Relaxed crystal structures

BaReO4Cl (Pmn21), relaxed in r2SCAN+rVV10:
{"group": "Pmn2_1", "cell": {"a": 5.741, "b": 9.738, "c": 4.539}, "sites": [["Ba", "2a", 0, 0.1835, 0], ["Re", "2a", 0, 0.6312, 0.0941], ["O", "2a", 0, 0.463, 0.9739], ["O", "2a", 0, 0.6305, 0.4722], ["O", "4b", 0.2506, 0.718, 0.9876], ["Cl", "2a", 0, 0.9588, 0.4949]]}

ReCl4 (Cmmm), relaxed in r2SCAN+rVV10:
{"group": "Cmmm", "cell": {"a": 7.967, "b": 8.97, "c": 6.397}, "sites": [["Re", "4k", 0, 0, 0.2087], ["Cl", "4i", 0, 0.2131, 0], ["Cl", "4j", 0, 0.179, 0.5], ["Cl", "8o", 0.2869, 0, 0.2403]]}

ReOCl2 (C2/m), relaxed in r2SCAN+rVV10:
{"group": "C2/m", "cell": {"a": 12.467, "b": 3.715, "c": 6.696, "beta": 105.84}, "sites": [["Re", "4i", -0.0004, 0, 0.233], ["O", "4i", -0.0005, 0.5, 0.2334], ["Cl", "4i", 0.1521, 0, 0.0786], ["Cl", "4i", 0.1364, 0, 0.5683]]}

WOCl2 (C2/m), no spin, relaxed in r2SCAN+rVV10:
{"group": "C2/m", "cell": {"a": 12.937, "b": 3.773, "c": 6.43, "beta": 105.28}, "sites": [["W", "4i", -0.0003, 0, 0.2094], ["O", "4i", -0.0005, 0.5, 0.2208], ["Cl", "4i", 0.1576, 0, 0.0849], ["Cl", "4i", 0.1317, 0, 0.5691]]}

ReO3Cl (Immm), relaxed in r2SCAN+rVV10:
{"group": "Immm", "cell": {"a": 10.09, "b": 9.412, "c": 3.686}, "sites": [["Re", "4e", 0.1985, 0, 0], ["O", "4f", 0.1653, 0, 0.5], ["O", "8n", 0.3008, 0.142, 0], ["Cl", "4g", 0, 0.1714, 0]]}

ReO3Cl (C2/m), no spin, relaxed in r2SCAN+rVV10:
{"group": "C2/m", "cell": {"a": 14.13, "b": 3.682, "c": 6.71, "beta": 108.32}, "sites": [["Re", "4i", 0.1378, 0, 0.2032], ["O", "4i", 0.1145, 0.5, 0.1676], ["O", "4i", 0.2488, 0, 0.1589], ["O", "4i", 0.1669, 0, 0.4679], ["Cl", "4i", 0.0471, 0, 0.8076]]}

ReO2Cl2 (I4/mmm), relaxed in r2SCAN+rVV10:
{"group": "I4/mmm", "cell": {"a": 3.717, "c": 14.106}, "sites": [["Re", "2a", 0, 0, 0], ["O", "4c", 0, 0.5, 0], ["Cl", "4e", 0, 0, 0.1635]]}

ReO2Cl2 (C2/m), relaxed in r2SCAN+rVV10:
{"group": "C2/m", "cell": {"a": 11.655, "b": 3.7, "c": 9.692, "beta": 115.04}, "sites": [["Re", "4i", 0.1474, 0, 0.2064], ["O", "4i", 0.3047, 0, 0.2804], ["O", "4i", 0.378, 0, 0.809], ["Cl", "4i", 0.0994, 0, 0.4109], ["Cl", "4i", 0.1099, 0, 0.9431]]}

Re3O5Cl8 (C2), relaxed in r2SCAN+rVV10:
{"group": "C2", "cell": {"a": 11.938, "b": 3.722, "c": 14.677, "beta": 91.4}, "sites": [["Re", "4c", 0.0248, 0, 0.1354], ["O", "4c", 0.9465, 0.0001, 0.2274], ["O", "4c", 0.0344, 0.5, 0.1208], ["Cl", "4c", 0.2052, -0.0003, 0.189], ["Cl", "4c", 0.8716, 0, 0.0267], ["Re", "2b", 0, 0.5605, 0.5], ["O", "2b", 0, 0.0254, 0.5], ["Cl", "4c", 0.0989, 0.5025, 0.3681], ["Cl", "4c", 0.8371, 0.495, 0.4164]]}

ReOCl3 (P2/m), relaxed in r2SCAN:
{"group": "P2/m", "cell": {"a": 6.09, "b": 6.269, "c": 5.868, "beta": 93.54}, "sites": [["Re", "2i", 0, 0.3049, 0], ["Cl", "4o", 0.3008, 0.2586, 0.2421], ["O", "2n", 0.8587, 0.5, 0.1957], ["Cl", "2m", 0.8442, 0, 0.2154]]}

ReOCl3 (C2/m), relaxed in r2SCAN:
{"group": "C2/m", "cell": {"a": 12.848, "b": 3.721, "c": 11.118, "beta": 119.64}, "sites": [["Re", "4i", 0.1172, 0, 0.1869], ["O", "4i", 0.3879, 0, 0.8212], ["Cl", "4i", 0.1038, 0, 0.3819], ["Cl", "4i", 0.1037, 0, 0.957], ["Cl", "4i", 0.3193, 0, 0.2917]]}

ReOCl3 (P42/mnm), relaxed in r2SCAN+rVV10:
{"group": "P4_2/mnm", "cell": {"a": 10.704, "c": 3.71}, "sites": [["Re", "4f", 0.1226, 0.1226, 0], ["O", "4g", 0.3814, 0.6186, 0], ["Cl", "4g", 0.1069, 0.8931, 0], ["Cl", "8i", 0.1106, 0.3338, 0]]}

ReOCl3 (C2/m), relaxed in r2SCAN+rVV10:
{"group": "C2/m", "cell": {"a": 12.265, "b": 3.715, "c": 10.697, "beta": 118.73}, "sites": [["Re", "4i", 0.1205, 0, 0.191], ["O", "4i", 0.3848, 0, 0.8174], ["Cl", "4i", 0.1067, 0, 0.3938], ["Cl", "4i", 0.1082, 0, 0.9539], ["Cl", "4i", 0.3303, 0, 0.2966]]}

ReOCl3 (P21/c), relaxed in r2SCAN+rVV10:
{"group": "P2_1/c", "cell": {"a": 5.578, "b": 13.086, "c": 6.064, "beta": 91.13}, "sites": [["Re", "4e", -0.007, 0.1612, 0.6877], ["O", "4e", 0.1916, 0.0763, 0.6078], ["Cl", "4e", 0.7075, 0.0649, 0.8569], ["Cl", "4e", 0.1789, 0.1899, 0.0514], ["Cl", "4e", 0.7319, 0.1824, 0.3908]]}

ReOCl3 (C2/m), relaxed in r2SCAN+rVV10:
{"group": "C2/m", "cell": {"a": 12.548, "b": 3.703, "c": 10.446, "beta": 121.25}, "sites": [["Re", "4i", 0.0972, 0, 0.1568], ["O", "4i", 0.0944, 0.5, 0.1515], ["Cl", "4i", 0.1229, 0, 0.9445], ["Cl", "4i", 0.3124, 0, 0.2925], ["Cl", "4i", 0.1072, 0, 0.3819]]}
